Relaxed structures: Pm-3m CsCl(100) on I4/mmm Ba4As2O(001)

8 cells of CsCl(100) on 5 of Ba4As2O(001), with [01-1] along [2-10]; the film is strained by −0.8% and −0.8% in the plane and +0.2% along its normal. The learned potential PET-MAD placed the film on the substrate, for up to three pairs of terminations. DFT then relaxed up to 6 Å on each side of the interface, with the rest of the substrate held and the rest of the film rigid, and the same atoms of each slab alone.

The interface (30 As, 60 Ba, 40 Cl, 40 Cs and 15 O atoms), relaxed in r2SCAN+rVV10:
185
Lattice="5.1361 10.2722 0 -10.2722 5.1361 0 0 0 60.48" pbc="T T F"
Ba 0.001 0.014 7.08
Ba -5.135 5.15 7.08
Ba 0.001 5.15 7.08
Ba -5.135 10.286 7.08
Ba 0.001 10.286 7.08
As -2.571 2.566 7.812
As -7.707 7.702 7.812
As -2.571 7.702 7.812
As 2.565 7.702 7.812
As -2.571 12.838 7.812
O 0.003 0.004 9.644
O -5.133 5.14 9.644
O 0.003 5.14 9.644
O -5.133 10.276 9.644
O 0.003 10.276 9.644
Ba -5.139 2.574 10.059
Ba -0.003 2.574 10.059
Ba -7.707 5.139 10.056
Ba -2.571 5.139 10.056
Ba 2.565 5.139 10.056
Ba -5.139 7.71 10.059
Ba -0.003 7.71 10.059
Ba -2.571 10.275 10.056
Ba 2.565 10.275 10.056
Ba -5.139 12.846 10.059
As -2.568 2.568 12.55
As -7.704 7.704 12.55
As -2.568 7.704 12.55
As 2.568 7.704 12.55
As -2.568 12.84 12.55
Ba 0 0 13.228
Ba -5.136 5.136 13.228
Ba 0 5.136 13.228
Ba -5.136 10.272 13.228
Ba 0 10.272 13.228
Ba -2.568 2.568 15.81
Ba -7.704 7.704 15.81
Ba -2.568 7.704 15.81
Ba 2.568 7.704 15.81
Ba -2.568 12.84 15.81
As 0 0 16.488
As -5.136 5.136 16.488
As 0 5.136 16.488
As -5.136 10.272 16.488
As 0 10.272 16.488
Ba -5.136 2.568 18.829
O -2.568 2.568 18.829
Ba 0 2.568 18.829
Ba -7.704 5.136 18.829
Ba -2.568 5.136 18.829
Ba 2.568 5.136 18.829
O -7.704 7.704 18.829
Ba -5.136 7.704 18.829
O -2.568 7.704 18.829
Ba 0 7.704 18.829
O 2.568 7.704 18.829
Ba -2.568 10.272 18.829
Ba 2.568 10.272 18.829
Ba -5.136 12.84 18.829
O -2.568 12.84 18.829
As 0 0 21.171
As -5.136 5.136 21.171
As 0 5.136 21.171
As -5.136 10.272 21.171
As 0 10.272 21.171
Ba -2.568 2.568 21.849
Ba -7.704 7.704 21.849
Ba -2.568 7.704 21.849
Ba 2.568 7.704 21.849
Ba -2.568 12.84 21.849
Ba 0 0 24.431
Ba -5.136 5.136 24.431
Ba 0 5.136 24.431
Ba -5.136 10.272 24.431
Ba 0 10.272 24.431
As -2.568 2.568 25.109
As -7.704 7.704 25.109
As -2.568 7.704 25.109
As 2.568 7.704 25.109
As -2.568 12.84 25.109
Ba -0.011 2.576 27.492
Ba -7.694 5.144 27.491
Ba 2.557 10.259 27.492
Ba -5.127 12.828 27.499
Ba -2.609 5.127 27.615
Ba -5.134 7.742 27.598
Ba -0.002 7.659 27.601
Ba -2.526 10.277 27.61
Ba -7.703 10.269 27.689
Ba 0 12.837 27.704
O 5.136 10.271 27.827
O -0.031 5.108 27.905
O -5.163 5.167 27.903
O 0.026 10.235 27.909
O -5.103 10.294 27.902
As -2.552 2.482 29.845
As -7.782 7.692 29.845
As 2.646 7.709 29.845
As -2.585 12.923 29.849
As -2.568 7.702 29.901
Ba -0.002 0.002 30.37
Ba -0.127 4.96 30.549
Ba -5.317 5.28 30.548
Ba -5.001 10.432 30.548
Ba 0.179 10.117 30.551
Cl -0.987 4.064 33.482
Cl -6.168 6.122 33.49
Cl 1.052 9.242 33.486
Cl -4.123 11.28 33.484
Cs -2.611 13.924 34.939
Cs -2.497 1.42 34.956
Cs -8.81 7.621 34.961
Cs 3.696 7.728 34.951
Cs -3.669 5.079 35.232
Cs 0.036 6.56 35.238
Cs -5.146 8.79 35.248
Cs -1.446 10.261 35.24
Cl -5.121 15.373 36.915
Cl -7.692 10.242 37.046
Cl 0.012 12.807 37.039
Cl -2.554 7.669 37.194
Cl -1.216 3.811 37.281
Cl -6.415 6.332 37.284
Cl 1.306 9.01 37.283
Cl -3.894 11.534 37.282
Cs -3.838 5.103 39.236
Cs 0.014 6.387 39.236
Cs -8.974 7.671 39.236
Cs -5.122 8.955 39.236
Cs -1.27 10.239 39.236
Cs 2.582 11.524 39.236
Cs -6.406 12.807 39.236
Cs -2.554 14.091 39.236
Cl -1.27 3.819 41.287
Cl -6.406 6.387 41.287
Cl -2.554 7.671 41.287
Cl 1.298 8.955 41.287
Cl -7.69 10.239 41.287
Cl -3.838 11.524 41.287
Cl 0.014 12.807 41.287
Cl -5.122 15.376 41.287
Cs -3.838 5.103 43.337
Cs 0.014 6.387 43.337
Cs -8.974 7.671 43.337
Cs -5.122 8.955 43.337
Cs -1.27 10.239 43.337
Cs 2.582 11.524 43.337
Cs -6.406 12.807 43.337
Cs -2.554 14.091 43.337
Cl -1.27 3.819 45.388
Cl -6.406 6.387 45.388
Cl -2.554 7.671 45.388
Cl 1.298 8.955 45.388
Cl -7.69 10.239 45.388
Cl -3.838 11.524 45.388
Cl 0.014 12.807 45.388
Cl -5.122 15.376 45.388
Cs -3.838 5.103 47.438
Cs 0.014 6.387 47.438
Cs -8.974 7.671 47.438
Cs -5.122 8.955 47.438
Cs -1.27 10.239 47.438
Cs 2.582 11.524 47.438
Cs -6.406 12.807 47.438
Cs -2.554 14.091 47.438
Cl -2.56 7.67 49.403
Cl -7.696 10.238 49.403
Cl 0.008 12.806 49.403
Cl -5.128 15.374 49.403
Cl -1.273 3.817 49.548
Cl -6.409 6.385 49.548
Cl 1.295 8.953 49.548
Cl -3.841 11.521 49.548
Cs -3.831 5.111 51.55
Cs 0.014 6.384 51.543
Cs -8.967 7.679 51.55
Cs -5.122 8.952 51.543
Cs -1.263 10.247 51.55
Cs 2.582 11.52 51.543
Cs -6.399 12.816 51.55
Cs -2.554 14.088 51.543
Cl -2.548 7.68 53.252
Cl -7.684 10.248 53.252
Cl 0.02 12.816 53.252
Cl -5.116 15.384 53.252

The strained slab of Pm-3m CsCl(100) alone (40 Cl and 40 Cs atoms), relaxed in r2SCAN+rVV10:
80
Lattice="5.1361 10.2722 0 -10.2722 5.1361 0 0 0 33.6" pbc="T T F"
Cl -1.278 3.81 6.929
Cl -6.419 6.372 6.925
Cl 1.299 8.945 6.928
Cl -3.845 11.507 6.927
Cs -3.851 5.095 8.582
Cs 0.01 6.379 8.584
Cs -8.986 7.654 8.587
Cs -5.131 8.938 8.586
Cs -1.275 10.224 8.582
Cs 2.574 11.516 8.589
Cs -6.411 12.789 8.589
Cs -2.562 14.075 8.588
Cl -2.56 7.657 10.547
Cl -7.696 10.222 10.549
Cl 0.008 12.794 10.548
Cl -5.129 15.359 10.55
Cl -1.277 3.805 10.755
Cl -6.413 6.372 10.753
Cl 1.291 8.94 10.755
Cl -3.844 11.508 10.754
Cs -3.844 5.09 12.708
Cs 0.008 6.374 12.708
Cs -8.98 7.658 12.708
Cs -5.128 8.942 12.708
Cs -1.276 10.226 12.708
Cs 2.576 11.51 12.708
Cs -6.412 12.794 12.708
Cs -2.56 14.078 12.708
Cl -1.276 3.806 14.759
Cl -6.412 6.374 14.759
Cl -2.56 7.658 14.759
Cl 1.292 8.942 14.759
Cl -7.696 10.226 14.759
Cl -3.844 11.51 14.759
Cl 0.008 12.794 14.759
Cl -5.128 15.362 14.759
Cs -3.844 5.09 16.809
Cs 0.008 6.374 16.809
Cs -8.98 7.658 16.809
Cs -5.128 8.942 16.809
Cs -1.276 10.226 16.809
Cs 2.576 11.51 16.809
Cs -6.412 12.794 16.809
Cs -2.56 14.078 16.809
Cl -1.276 3.806 18.86
Cl -6.412 6.374 18.86
Cl -2.56 7.658 18.86
Cl 1.292 8.942 18.86
Cl -7.696 10.226 18.86
Cl -3.844 11.51 18.86
Cl 0.008 12.794 18.86
Cl -5.128 15.362 18.86
Cs -3.844 5.09 20.91
Cs 0.008 6.374 20.91
Cs -8.98 7.658 20.91
Cs -5.128 8.942 20.91
Cs -1.276 10.226 20.91
Cs 2.576 11.51 20.91
Cs -6.412 12.794 20.91
Cs -2.56 14.078 20.91
Cl -2.566 7.656 22.875
Cl -7.702 10.224 22.875
Cl 0.002 12.792 22.875
Cl -5.134 15.36 22.875
Cl -1.279 3.803 23.02
Cl -6.415 6.371 23.02
Cl 1.289 8.939 23.02
Cl -3.847 11.507 23.02
Cs -3.837 5.098 25.022
Cs 0.008 6.37 25.015
Cs -8.973 7.666 25.022
Cs -5.128 8.938 25.015
Cs -1.268 10.234 25.022
Cs 2.576 11.507 25.015
Cs -6.404 12.802 25.022
Cs -2.56 14.075 25.015
Cl -2.554 7.667 26.724
Cl -7.69 10.235 26.724
Cl 0.014 12.803 26.724
Cl -5.122 15.371 26.724
